Relaxed surfaces of Sc5Si4 (P41212)

Miller indices refer to the conventional cell with roughly a = 7.1 Å, c = 13.3 Å. A slab's termination, or an adsorbate's site, needn't be the most stable one. Unless it was free, the lattice is the bulk crystal's, which may come from another functional.

A (112) slab (60 Sc and 48 Si atoms), relaxed in r2SCAN with the first 40 atoms held:
108
Lattice="10.2237 0 0 0 16.5726 0 0 0 28.1234" pbc="T T F"
Sc 1.81 12.676 11.78
Sc 3.289 7.699 12.05
Sc 1.823 15.985 12.05
Sc 1.81 2.722 12.32
Sc 5.85 9.396 12.47
Sc 0.716 9.466 12.498
Sc 5.112 3.104 12.627
Si 3.319 10.397 12.583
Sc 8.413 3.493 12.924
Si 9.932 14.126 12.895
Si 3.867 14.243 12.962
Sc 6.941 14.483 13.173
Si 8.412 9.704 13.251
Sc 9.486 0.226 13.597
Si 6.905 11.67 13.581
Sc 4.396 0.269 13.659
Si 6.924 1.058 13.71
Sc 8.395 6.968 13.777
Si 1.245 7.229 13.96
Si 0.292 4.922 14.066
Si 5.404 7.323 14.058
Si 6.357 5.015 14.164
Sc 3.283 5.277 14.346
Si 1.812 11.187 14.413
Si 1.793 0.575 14.543
Sc 4.374 12.019 14.526
Sc 9.508 11.975 14.465
Si 3.3 2.541 14.873
Sc 1.829 14.334 14.951
Sc 3.302 8.752 15.199
Si 8.979 14.574 15.161
Si 4.82 14.692 15.228
Si 8.431 1.848 15.54
Sc 0 9.141 15.496
Sc 5.828 2.779 15.626
Sc 0.738 2.849 15.653
Sc 6.922 9.523 15.803
Sc 8.401 4.546 16.073
Sc 6.935 12.832 16.073
Sc 6.922 16.141 16.343
Sc 10.182 15.39 7.509
Sc 7.016 15.986 8.272
Si 8.379 13.623 8.354
Sc 0.621 12.505 8.49
Sc 5.878 12.571 8.491
Si 4.728 0.812 8.879
Si 9.207 0.901 8.854
Sc 1.868 1.07 9.326
Sc 3.091 6.582 9.251
Si 3.28 12.828 9.258
Si 1.755 14.754 9.493
Sc 4.519 3.37 9.552
Sc 9.49 3.527 9.648
Si 1.918 4.088 9.64
Sc 3.204 10.16 9.886
Si 6.249 10.324 9.887
Si 5.257 8.147 9.968
Si 1.173 8.239 10.073
Si 0.342 10.494 10.082
Sc 4.369 15.138 10.335
Si 6.895 14.267 10.408
Sc 8.403 8.442 10.5
Sc 9.451 15.157 10.498
Si 6.959 3.784 10.596
Sc 7.012 1.072 10.908
Si 8.386 5.686 11.025
Si 3.917 1.167 11.143
Sc 8.349 11.808 11.084
Si 9.942 1.304 11.208
Si 3.308 4.971 11.504
Sc 0.705 5.96 11.497
Sc 5.129 12.324 11.456
Sc 5.822 6.064 11.573
Sc 0.722 6.21 16.572
Sc 5.816 6.284 16.617
Si 8.427 7.263 16.598
Sc 0.035 16.495 16.655
Sc 3.297 0.388 16.905
Si 4.869 10.997 16.914
Si 8.996 11.068 16.922
Si 3.275 6.604 17.093
Sc 1.898 11.314 17.183
Sc 3.305 3.865 17.534
Si 1.776 14.432 17.636
Si 1.841 8.543 17.692
Sc 4.365 13.738 17.721
Sc 9.495 13.595 17.809
Si 5.403 1.776 18.142
Si 6.302 4.029 18.068
Si 0.166 4.101 18.139
Sc 8.363 2.082 18.244
Si 1.27 1.918 18.313
Sc 4.462 8.752 18.37
Si 7.036 8.128 18.471
Sc 9.547 8.938 18.491
Si 6.907 13.952 18.673
Sc 6.984 11.163 18.803
Si 8.487 15.982 18.792
Sc 8.246 5.667 18.876
Si 4.051 11.328 19.323
Si 10.081 11.41 19.49
Sc 0.848 16.134 19.56
Sc 5.961 16.242 19.622
Sc 3.384 1.459 19.903
Sc 1.985 13.028 19.938
Sc 1.923 9.935 20.144
Si 3.452 15.368 20.201
Sc 5.156 13.342 20.697

A (201) slab (60 Sc and 48 Si atoms), relaxed in r2SCAN with the first 46 atoms held:
108
Lattice="7.2292 0 0 0 27.0698 0 0 0 25.4834" pbc="T T F"
Si 6.842 19.861 10.849
Sc 6.201 12.179 10.933
Sc 2.326 20.687 10.894
Si 5.102 21.652 10.939
Si 1.488 16.303 10.977
Sc 5.94 17.268 11.022
Sc 2.587 25.776 10.983
Si 3.227 18.094 11.067
Sc 2.573 13.313 11.25
Si 5.081 14.664 11.236
Si 5.742 9.444 11.307
Si 2.54 6.02 11.45
Si 5.763 2.713 11.675
Sc 1.289 10.295 11.765
Si 4.002 11.026 12.152
Sc 7.216 7.281 12.262
Sc 1.041 3.864 12.382
Sc 0.013 0.44 12.528
Sc 3.63 8.342 12.57
Sc 7.214 21.947 12.59
Si 4.69 26.011 12.575
Sc 4.642 4.999 12.694
Sc 1.028 18.456 12.705
Sc 3.599 1.508 12.81
Sc 0.016 15.113 12.829
Si 1.075 24.514 12.824
Sc 3.628 23.015 12.872
Sc 4.656 19.591 13.017
Sc 3.601 16.174 13.137
Si 0.388 12.429 13.247
Sc 4.904 13.16 13.634
Si 2.148 20.742 13.724
Si 6.154 17.435 13.949
Sc 6.188 10.142 14.149
Si 2.127 14.011 14.092
Si 1.467 8.791 14.163
Si 6.842 5.361 14.333
Sc 2.326 6.187 14.377
Si 5.102 7.152 14.423
Sc 6.201 24.749 14.417
Si 1.488 1.803 14.46
Sc 5.94 2.768 14.505
Sc 2.587 11.276 14.466
Si 3.227 3.594 14.55
Si 5.081 0.164 14.719
Sc 2.573 25.882 14.733
Sc 6.113 26.867 7.457
Si 4.894 2.138 7.881
Si 5.949 24.116 7.916
Sc 2.628 0.726 8.05
Si 2.27 20.696 8.134
Sc 1.291 24.797 8.233
Si 5.947 17.138 8.29
Si 4.04 25.472 8.634
Sc 4.614 19.433 9.048
Sc 7.169 21.89 9.018
Sc 3.739 22.785 8.968
Sc 0.065 9.389 9.102
Sc 1.012 18.412 9.073
Sc 0.944 5.986 9.181
Si 4.525 13.43 9.227
Sc 3.712 15.991 9.23
Sc 7.167 2.639 9.258
Sc 7.02 14.826 9.252
Si 1.167 11.83 9.392
Sc 3.578 10.507 9.573
Si 0.399 26.963 9.717
Sc 3.684 3.595 9.879
Sc 4.783 7.073 9.922
Sc 4.905 0.591 10.193
Si 2.184 8.149 10.198
Si 6.253 4.931 10.548
Si 2.066 1.484 10.636
Si 1.542 23.328 10.716
Sc 6.25 24.688 10.695
Si 5.687 22.054 14.735
Si 2.54 18.623 14.939
Si 5.725 15.295 15.189
Sc 1.273 22.876 15.234
Sc 7.179 19.841 15.634
Si 4.029 23.614 15.699
Sc 0.993 16.496 15.783
Sc 0.048 13.003 15.92
Si 4.809 11.569 15.981
Sc 3.615 20.883 16.098
Sc 0.096 7.476 16.17
Sc 3.412 8.645 16.158
Si 0.927 10.022 16.172
Sc 0.994 4.029 16.349
Sc 4.625 5.054 16.324
Sc 4.596 17.587 16.251
Sc 0.1 0.668 16.426
Sc 3.532 1.591 16.415
Sc 3.534 13.946 16.38
Si 0.401 25.036 16.806
Si 2.33 6.318 17.106
Sc 4.905 25.77 17.185
Si 5.879 2.767 17.273
Sc 6.181 22.595 17.414
Si 1.35 21.339 17.537
Si 2.316 26.414 17.508
Si 1.289 14.532 17.814
Si 6.839 18.043 17.789
Si 5.246 19.771 17.774
Si 3.033 16.099 17.923
Sc 2.232 18.771 18.007
Sc 2.52 23.697 17.956
Sc 6.015 15.504 18.058

A (113) slab (80 Sc and 64 Si atoms), relaxed in r2SCAN with the first 53 atoms held:
144
Lattice="10.2237 0 0 5.1118 20.1322 0 0 0 28.1313" pbc="T T F"
Si 8.431 4.981 11.807
Si 12.017 15.098 11.764
Si 8.979 12.453 11.856
Si 4.82 12.554 11.945
Si 10.515 19.452 12.166
Sc 3.283 1.382 12.292
Si 3.3 4.168 12.323
Si 6.357 19.524 12.28
Sc 6.935 10.563 12.402
Si 6.357 1.602 12.523
Si 13.523 16.958 12.481
Sc 13.507 19.744 12.512
Si 10.515 1.674 12.638
Si 4.82 8.572 12.858
Si 8.979 8.674 12.947
Si 1.793 6.029 13.039
Si 8.431 16.145 12.996
Sc 12.053 8.867 13.201
Sc 6.922 13.752 13.328
Sc 5.828 17.041 13.266
Sc 10.961 17.104 13.307
Sc 10.224 14.064 13.704
Si 6.924 5.389 13.758
Sc 8.413 2.846 14.041
Sc 4.396 6.152 13.966
Sc 9.486 6.182 14.035
Sc 4.374 11.051 14.08
Sc 9.508 11.081 14.149
Sc 13.525 14.386 14.074
Sc 8.401 18.682 14.058
Sc 5.112 3.168 14.411
Si 12.036 11.843 14.357
Sc 5.85 0.128 14.808
Sc 0.716 0.192 14.849
Sc 1.81 3.481 14.788
Sc 6.941 8.366 14.914
Si 3.319 1.087 15.119
Si 6.905 11.204 15.076
Si 3.867 8.559 15.168
Si 9.932 8.66 15.257
Si 5.404 15.558 15.478
Si 8.412 0.274 15.635
Si 11.469 15.63 15.592
Sc 13.507 17.621 15.604
Sc 1.823 6.669 15.714
Si 8.412 13.064 15.792
Sc 8.395 15.85 15.823
Si 6.357 17.84 15.835
Si 10.515 17.912 15.949
Si 9.932 4.678 16.17
Si 3.867 4.78 16.259
Si 3.319 12.251 16.308
Si 6.905 2.135 16.351
Sc 14.613 18.691 7.532
Sc 9.57 18.946 7.69
Sc 8.261 1.957 7.806
Sc 5.009 10.872 7.81
Si 12.16 19.667 7.772
Sc 5.764 7.839 8.2
Sc 10.988 7.894 8.223
Si 3.294 8.882 8.314
Si 14.294 16.285 8.521
Sc 7.11 16.377 8.522
Si 6.938 19.037 8.461
Sc 12.054 11.149 8.627
Si 9.852 16.564 8.673
Si 10.387 3.306 8.808
Si 6.303 3.383 8.91
Sc 12.08 14.511 8.905
Si 8.398 8.024 9.034
Sc 8.336 5.287 9.122
Si 11.38 5.444 9.15
Si 3.267 0.67 9.351
Sc 3.3 3.478 9.387
Si 5.461 5.567 9.38
Si 3.908 12.613 9.509
Si 9.971 12.6 9.532
Si 6.852 9.884 9.622
Si 13.539 20.043 9.701
Sc 0.703 0.942 9.933
Sc 5.805 0.881 9.878
Sc 6.91 12.665 10.047
Sc 12.075 17.622 9.951
Sc 5.114 17.952 10.401
Si 11.992 9.151 10.461
Sc 9.477 10.086 10.529
Sc 3.248 6.656 10.619
Sc 4.326 10.044 10.692
Sc 9.51 14.977 10.74
Sc 8.39 2.438 10.826
Sc 4.4 14.957 10.849
Sc 8.447 18.274 10.798
Sc 10.229 7.08 11.089
Si 6.927 15.719 11.093
Sc 10.96 4.025 11.467
Sc 5.821 4.068 11.534
Sc 6.897 7.362 11.476
Sc 12.094 12.321 11.625
Sc 6.999 4.941 16.5
Sc 12.025 9.857 16.63
Sc 10.936 13.149 16.61
Sc 5.853 13.207 16.677
Si 1.816 1.519 17.019
Sc 5.132 10.159 17.019
Sc 9.509 2.279 17.263
Sc 13.503 14.788 17.295
Sc 8.449 19.107 17.315
Sc 4.403 2.265 17.376
Sc 8.397 10.555 17.361
Sc 9.439 7.233 17.488
Sc 4.365 7.123 17.56
Si 6.87 7.986 17.569
Sc 5.115 19.419 17.715
Sc 1.804 4.533 18.063
Sc 5.82 16.296 18.19
Sc 10.923 16.363 18.237
Sc 12.08 19.753 18.166
Si 13.543 17.331 18.411
Si 11.976 7.268 18.481
Si 4.906 4.634 18.605
Si 9.038 4.625 18.607
Sc 8.412 13.822 18.655
Si 8.384 16.601 18.754
Si 10.502 11.663 18.86
Si 3.35 9.23 19.013
Sc 3.249 11.95 19.003
Si 6.372 11.766 19.065
Sc 6.958 2.738 19.216
Si 11.415 13.874 19.225
Si 5.281 13.937 19.319
Si 4.742 0.68 19.442
Sc 7.003 6.113 19.505
Sc 1.999 0.874 19.592
Si 9.187 0.965 19.595
Si 6.941 18.347 19.653
Sc 5.916 9.226 19.81
Sc 11.05 9.304 19.889
Si 8.525 8.351 20.212
Sc 10.215 6.245 20.332
Sc 13.383 15.292 20.316
Si 12.168 17.715 20.343
Sc 9.575 18.433 20.425
Sc 8.485 11.007 20.522
Sc 14.616 18.69 20.58

A (111) slab (60 Sc and 48 Si atoms), relaxed in r2SCAN with the first 43 atoms held:
108
Lattice="10.2237 0 0 5.1118 14.0092 0 0 0 29.1862" pbc="T T F"
Sc 1.81 0.688 12.033
Sc 5.112 1.141 12.217
Sc 8.395 5.173 12.209
Si 11.469 5.476 12.309
Sc 8.413 1.6 12.391
Si 5.404 5.594 12.376
Sc 6.935 11.449 12.725
Si 10.515 3.296 13.074
Si 6.357 3.414 13.14
Sc 3.302 7.29 13.059
Sc 3.283 3.717 13.24
Sc 10.224 7.748 13.232
Sc 6.922 8.202 13.417
Si 12.036 13.502 13.842
Sc 9.508 12.732 14.02
Sc 14.598 12.673 13.973
Si 4.82 9.911 14.068
Si 8.979 10.043 14.099
Sc 12.053 10.333 14.232
Si 3.3 1.247 14.53
Si 8.431 6.25 14.84
Si 6.905 13.279 14.779
Sc 5.828 5.333 15.026
Sc 10.961 5.258 15.02
Sc 8.401 3.512 15.105
Sc 5.828 1.691 15.183
Sc 0.738 1.767 15.189
Si 8.431 0.775 15.369
Si 12.017 7.755 15.43
Si 3.3 5.777 15.679
Sc 6.941 10.701 15.977
Si 14.091 10.991 16.11
Si 9.932 11.123 16.141
Sc 4.396 8.302 16.189
Sc 9.486 8.361 16.236
Si 6.924 7.532 16.367
Sc 12.034 12.831 16.793
Sc 3.283 3.308 16.969
Sc 5.112 13.285 16.977
Si 6.357 3.611 17.069
Si 10.515 3.728 17.136
Sc 8.413 13.744 17.15
Sc 12.047 9.584 17.484
Si 6.252 7.359 7.586
Si 10.688 7.587 7.643
Sc 3.285 7.091 7.712
Sc 3.14 3.571 7.997
Sc 12.034 13.001 7.99
Si 5.338 5.242 8.225
Si 11.406 5.378 8.254
Sc 5.078 9.643 8.409
Sc 8.473 8.926 8.451
Sc 8.426 5.654 8.633
Sc 11.961 9.934 8.853
Si 9.877 11.693 8.886
Si 1.894 1.299 9.07
Si 14.157 11.983 9.18
Sc 4.378 0.416 9.3
Sc 9.522 0.717 9.298
Sc 6.951 12.234 9.61
Si 6.903 1.077 9.91
Si 8.369 3.158 9.944
Si 3.346 8.16 10.196
Sc 5.823 3.636 10.341
Sc 10.906 3.588 10.296
Sc 5.837 7.136 10.283
Sc 10.929 7.183 10.293
Sc 3.281 5.402 10.434
Si 3.299 2.637 10.608
Si 6.874 9.66 10.612
Si 8.399 7.649 10.952
Sc 12.047 12.59 11.181
Sc 9.5 10.221 11.336
Si 8.942 12.895 11.424
Si 4.802 13.058 11.382
Sc 4.381 10.314 11.456
Si 12.03 9.421 11.635
Sc 8.451 5.455 17.767
Si 5.37 1.424 17.867
Si 1.211 1.552 17.982
Sc 8.387 1.858 18.008
Sc 5.156 5.869 17.979
Sc 12.053 6.347 18.119
Si 6.909 11.669 18.564
Sc 9.459 10.822 18.739
Si 9.959 8.043 18.82
Si 3.944 8.153 18.856
Sc 4.391 10.858 18.856
Sc 7.03 8.361 19.038
Si 13.515 13.353 19.148
Si 3.328 4.42 19.606
Si 11.987 11.464 19.6
Sc 3.304 1.619 19.846
Sc 5.854 3.387 19.769
Sc 10.958 3.603 19.835
Sc 5.786 13.827 19.977
Sc 11.008 13.939 19.96
Si 6.976 5.838 20.11
Si 8.403 3.941 20.209
Si 8.39 12.961 20.348
Sc 12.1 8.774 20.559
Si 12.114 5.864 20.945
Sc 9.509 6.359 20.934
Si 4.745 9.142 20.919
Sc 4.51 6.499 21.012
Si 9.222 9.1 20.983
Sc 7.039 10.678 21.103
Sc 10.165 11.466 21.687

A (311) slab (100 Sc and 80 Si atoms), relaxed in r2SCAN with the first 73 atoms held:
180
Lattice="14.9127 0 0 -4.3992 20.2998 0 0 0 27.4168" pbc="T T F"
Sc 1.472 14.864 11.475
Sc -0.869 17.569 11.545
Sc 0.933 4.496 11.559
Si 11.856 10.486 11.56
Sc 11.695 1.284 11.669
Si -0.997 7.033 11.728
Sc 2.118 11.426 11.671
Sc 8.185 13.603 11.928
Si 5.708 2.334 11.954
Si 3.808 9.222 12.019
Si -1.754 20.136 12.17
Si 11.541 6.544 12.333
Sc 6.384 16.371 12.266
Sc 8.416 2.261 12.379
Sc 9.833 8.698 12.432
Sc -1.303 12.455 12.396
Si 13.495 3.167 12.466
Sc 6.006 4.995 12.454
Sc 11.311 15.087 12.476
Si 8.105 10.832 12.583
Sc 4.592 19.148 12.582
Si 2.102 17.552 12.713
Sc -3.924 18.218 12.672
Si 3.259 5.417 12.785
Sc 0.204 0.998 12.894
Sc 5.397 11.17 12.853
Sc 1.317 7.944 12.984
Si -0.854 14.993 13.004
Sc 10.933 3.897 13.152
Si 8.966 16.303 13.211
Si 7.663 6.931 13.334
Si 3.401 13.083 13.29
Sc 1.229 20.13 13.309
Sc 3.274 2.523 13.411
Si 5.776 13.851 13.417
Si 0.318 10.551 13.52
Sc 12.88 8.956 13.727
Si 8.351 4.577 13.812
Sc 10.539 11.661 13.796
Sc 7.942 18.887 13.81
Sc 13.526 5.518 13.923
Sc 3.792 15.675 13.92
Si 10.411 1.125 13.98
Sc 4.681 7.694 14.18
Si -2.196 16.726 14.205
Si 0.303 3.314 14.271
Si 9.654 14.228 14.421
Sc 2.88 10.463 14.518
Si 8.037 0.636 14.585
Sc 10.105 6.546 14.648
Sc 0.512 16.653 14.631
Sc 6.329 2.789 14.684
Sc 7.807 9.179 14.728
Si 5.591 17.559 14.717
Sc -1.897 19.387 14.706
Si 4.6 4.923 14.835
Sc 1.087 13.24 14.834
Sc 7.484 12.309 14.924
Si -1.403 11.643 14.965
Si 10.268 19.808 15.037
Sc 1.893 5.261 15.104
Sc 7.213 15.39 15.146
Sc 12.726 2.035 15.236
Si 10.554 9.085 15.256
Sc 3.03 18.289 15.404
Si -0.103 7.175 15.542
Si 5.462 10.395 15.463
Si 4.159 1.023 15.586
Sc -2.276 14.221 15.56
Si 2.271 7.943 15.669
Sc 10.283 16.914 15.662
Si 11.726 4.642 15.772
Sc 9.375 3.047 15.979
Si -2.36 14.06 7.611
Si 0.099 0.701 7.717
Sc 6.215 0.051 7.871
Sc 0.279 13.986 7.909
Sc -2.024 16.714 7.866
Si 3.899 18.584 7.992
Si 4.885 2.332 8.178
Sc 2.051 2.503 8.206
Si -1.13 9.29 8.307
Si 10.351 17.473 8.372
Sc 1.139 10.665 8.476
Sc 3.099 15.736 8.66
Sc 8.399 19.855 8.657
Si -0.08 4.458 8.886
Si -0.305 18.62 8.853
Si 11.64 2.102 9.014
Sc -2.174 11.706 9.027
Sc 10.288 14.66 9.042
Si 2.115 5.199 9.074
Si 2.67 12.957 9.201
Sc 0.288 7.175 9.26
Si 0.418 16.327 9.273
Sc 5.696 17.253 9.373
Sc 9.462 0.381 9.454
Sc 7.026 3.238 9.564
Sc 4.387 10.629 9.703
Sc -3.2 19.55 9.719
Si 9.171 8.169 9.833
Sc 14.246 2.005 9.889
Si 7.217 15.058 9.852
Si 6.261 5.861 9.963
Sc 11.856 8.196 9.996
Sc 9.405 10.781 10.136
Sc 2.171 18.329 10.127
Sc 4.339 0.628 10.217
Si 0.171 12.529 10.153
Sc -1.604 14.608 10.219
Sc 4.056 3.859 10.287
Si 2.142 9.023 10.296
Si -3.306 16.789 10.324
Si 10.002 3.186 10.378
Sc 12.555 4.669 10.418
Sc 3.766 6.874 10.515
Si 6.803 11.462 10.534
Sc 8.858 17.058 10.581
Si 7.048 0.582 10.723
Sc 4.843 13.836 10.823
Si 1.998 1.858 10.951
Sc -0.475 9.767 10.955
Si 11.045 12.839 11.037
Si 6.882 18.978 11.023
Sc 9.031 5.769 11.121
Sc 6.81 8.469 11.176
Si 3.816 16.444 11.235
Si 9.252 19.76 11.261
Sc 7.111 5.775 15.944
Sc 4.467 13.04 15.942
Si 0.468 19.013 16.017
Sc 0.272 9.786 16.182
Si 2.531 15.46 16.249
Sc 5.634 19.937 16.193
Sc 1.111 1.749 16.364
Si 9.272 10.793 16.395
Si 7.281 17.748 16.516
Sc -0.627 4.599 16.742
Si 2.157 11.739 16.93
Si 0.16 14.982 16.875
Sc -1.602 17.164 16.884
Sc 6.713 0.648 17.038
Sc 12.433 7.313 17.001
Si 6.214 8.273 16.991
Sc 11.921 10.754 16.996
Sc 9.528 13.403 17.025
Sc 4.282 3.183 17.108
Si -3.408 19.287 17.065
Si 9.877 5.622 17.191
Sc 4.076 6.392 17.214
Sc 4.916 16.362 17.233
Si 6.922 3.388 17.292
Sc 8.816 19.73 17.312
Sc 9.077 8.195 17.405
Sc 3.691 9.513 17.35
Si 6.754 13.858 17.435
Sc 6.928 10.974 17.594
Si 11.304 1.425 17.758
Si 1.993 4.485 17.777
Sc -0.448 12.277 17.827
Si 11.224 15.421 17.801
Si 13.628 2.104 17.975
Sc 1.408 17.413 18.039
Si 3.854 18.774 18.049
Sc 0.797 7.13 18.119
Sc -1.043 20.168 18.059
Si 11.982 13.22 18.249
Si -1.178 9.373 18.323
Sc 2.171 13.939 18.401
Sc 8.292 16.191 18.405
Sc 11.666 4.061 18.477
Si 2.273 2.264 18.9
Sc 6.387 19.043 19.03
Si 13.521 5.867 19.098
Sc -1.182 15.142 19.203
Sc -3.548 17.665 19.252
Sc 0.316 0.436 19.424
Si -0.882 17.808 19.526
Sc 0.126 3.826 19.599
Si 8.919 18.501 19.784

A (106) slab (100 Sc and 80 Si atoms), relaxed in r2SCAN:
180
Lattice="7.2292 0 0 0 45.294 0 0 0 26.2051" pbc="T T F"
Sc 0.058 0.344 7.597
Si 1.284 2.744 7.721
Si 1.919 43.902 7.715
Sc 0.038 41.995 7.892
Si 4.397 29.97 8.089
Sc 0.905 9.239 8.319
Sc 5.86 3.017 8.394
Si 6.334 7.459 8.395
Sc 6.244 31.853 8.373
Sc 0.983 5.467 8.519
Si 6.802 11.563 8.503
Si 4.837 34.146 8.545
Sc 4.561 37.094 8.548
Si 5.22 39.85 8.456
Sc 3.603 42.114 8.599
Sc 6.362 28.051 8.734
Sc 3.459 0.583 8.806
Si 1.81 16.298 8.803
Si 5.656 43.859 9
Si 3.162 3.483 9.051
Sc 2.302 11.932 9.162
Sc 7.181 18.164 9.19
Sc 7.117 14.264 9.321
Sc 1.569 23.293 9.321
Sc 4.584 5.846 9.385
Si 1.451 20.398 9.41
Si 1.032 26.179 9.442
Sc 2.659 28.327 9.412
Sc 2.844 32.029 9.417
Sc 4.803 9.432 9.57
Si 2.5 7.444 9.703
Si 2.049 37.051 9.673
Sc 0.107 38.792 9.723
Si 0.546 30.126 9.799
Si 5.018 12.404 9.899
Sc 0.026 35.052 9.86
Si 6.048 0.732 10.014
Si 1.446 41.079 9.956
Sc 3.574 14.707 10.061
Sc 3.387 18.299 10.195
Si 4.106 23.236 10.201
Sc 0.979 2.25 10.403
Sc 0.967 43.897 10.447
Si 5.71 16.326 10.507
Sc 6.152 24.984 10.469
Si 6.731 4.51 10.604
Si 5.176 32.971 10.633
Sc 5.916 41.441 10.619
Si 2.177 9.609 10.734
Sc 6.286 21.209 10.691
Si 4.764 27.314 10.742
Sc 4.989 30.149 10.684
Sc 3.608 35.257 10.76
Sc 3.563 39.116 10.793
Si 5.736 36.945 11.1
Sc 7.209 7.357 11.165
Sc 7.178 11.189 11.158
Sc 2.341 5.002 11.315
Si 1.524 13.465 11.346
Sc 1.225 16.374 11.41
Si 3.227 41.882 11.367
Sc 4.621 2.6 11.463
Si 1.049 19.276 11.507
Si 2.223 30.199 11.519
Sc 4.656 44.224 11.525
Sc 2.609 21.505 11.644
Sc 2.649 25.306 11.569
Si 2.526 0.487 11.778
Si 0.457 23.227 11.905
Sc 0.089 28.089 11.855
Sc 0.118 31.897 11.864
Si 1.477 34.132 11.987
Si 5.056 5.424 12.096
Sc 3.665 7.696 12.193
Sc 3.673 11.472 12.236
Si 3.938 16.404 12.191
Si 6.138 39.097 12.264
Si 5.779 9.35 12.459
Sc 6.223 14.228 12.537
Sc 6.103 18.144 12.501
Sc 1.041 36.974 12.528
Sc 1.013 40.657 12.599
Si 6.838 42.992 12.737
Si 4.719 20.404 12.792
Sc 4.934 23.259 12.781
Si 5.118 26.1 12.793
Sc 5.956 34.559 12.754
Si 2.155 2.637 12.887
Sc 3.588 28.42 12.925
Sc 3.612 32.218 12.875
Sc 7.226 0.463 13.33
Sc 7.203 4.261 13.28
Si 5.77 30.044 13.318
Si 1.503 6.582 13.413
Sc 1.32 9.422 13.424
Si 1.105 12.278 13.413
Si 3.223 34.984 13.468
Sc 2.341 43.416 13.451
Sc 4.628 37.318 13.606
Sc 2.489 14.538 13.705
Sc 2.609 18.454 13.668
Si 2.165 23.332 13.746
Sc 4.656 41.001 13.677
Si 2.523 38.879 13.941
Si 0.323 16.278 14.014
Sc 0.058 21.21 13.969
Sc 0.05 24.986 14.012
Si 1.441 27.257 14.109
Si 5.091 43.844 14.218
Sc 3.732 0.784 14.341
Si 4.072 9.454 14.3
Sc 3.704 4.593 14.351
Si 6.141 32.194 14.427
Sc 6.263 7.376 14.636
Sc 6.223 11.177 14.561
Si 5.838 2.483 14.686
Si 4.663 13.406 14.698
Sc 1.006 30.081 14.742
Sc 1.041 33.752 14.68
Sc 4.84 16.308 14.795
Si 6.841 36.094 14.838
Si 5.139 19.216 14.859
Sc 5.955 27.68 14.89
Sc 3.563 21.493 15.047
Sc 3.595 25.325 15.04
Si 2.121 41.03 15.106
Sc 7.178 38.86 15.412
Sc 7.223 42.719 15.445
Sc 1.375 2.533 15.521
Si 1.149 5.368 15.464
Sc 2.672 11.473 15.514
Si 5.791 23.073 15.471
Si 3.116 28.171 15.601
Sc 2.301 36.534 15.586
Si 1.561 45.005 15.572
Sc 2.538 7.697 15.736
Si 2.095 16.356 15.698
Sc 4.593 30.432 15.802
Sc 4.581 34.079 15.758
Si 0.492 9.446 16.004
Sc 7.002 14.382 16.01
Sc 7.188 17.975 16.144
Si 2.433 31.949 16.191
Si 5.061 36.897 16.249
Si 1.403 20.278 16.306
Sc 3.64 42.924 16.345
Si 4.161 2.556 16.406
Si 6.114 25.237 16.502
Sc 3.722 39.184 16.482
Si 5.663 40.925 16.532
Sc 1.189 23.25 16.635
Sc 6.458 0.653 16.788
Sc 6.274 4.355 16.794
Si 4.647 6.503 16.763
Si 5.066 12.284 16.796
Sc 0.97 26.836 16.82
Sc 5.184 9.389 16.884
Sc 3.502 18.418 16.884
Sc 3.566 14.518 17.015
Sc 5.917 20.75 17.044
Si 6.777 29.198 17.154
Si 2.041 34.117 17.205
Si 5.425 16.383 17.402
Sc 7.073 32.099 17.399
Sc 2.748 4.631 17.471
Sc 7.217 35.862 17.606
Si 3.187 21.119 17.702
Sc 4.597 27.215 17.686
Si 1.606 38.126 17.749
Sc 0.946 40.882 17.657
Si 1.223 43.83 17.66
Sc 2.63 0.829 17.832
Si 2.719 25.223 17.81
Sc 2.245 29.665 17.812
Sc 4.519 23.443 17.887
Si 0.783 2.712 18.116
Sc 3.652 35.981 18.313
Si 4.898 29.938 18.485
Si 5.533 34.073 18.49
Sc 3.673 32.337 18.608
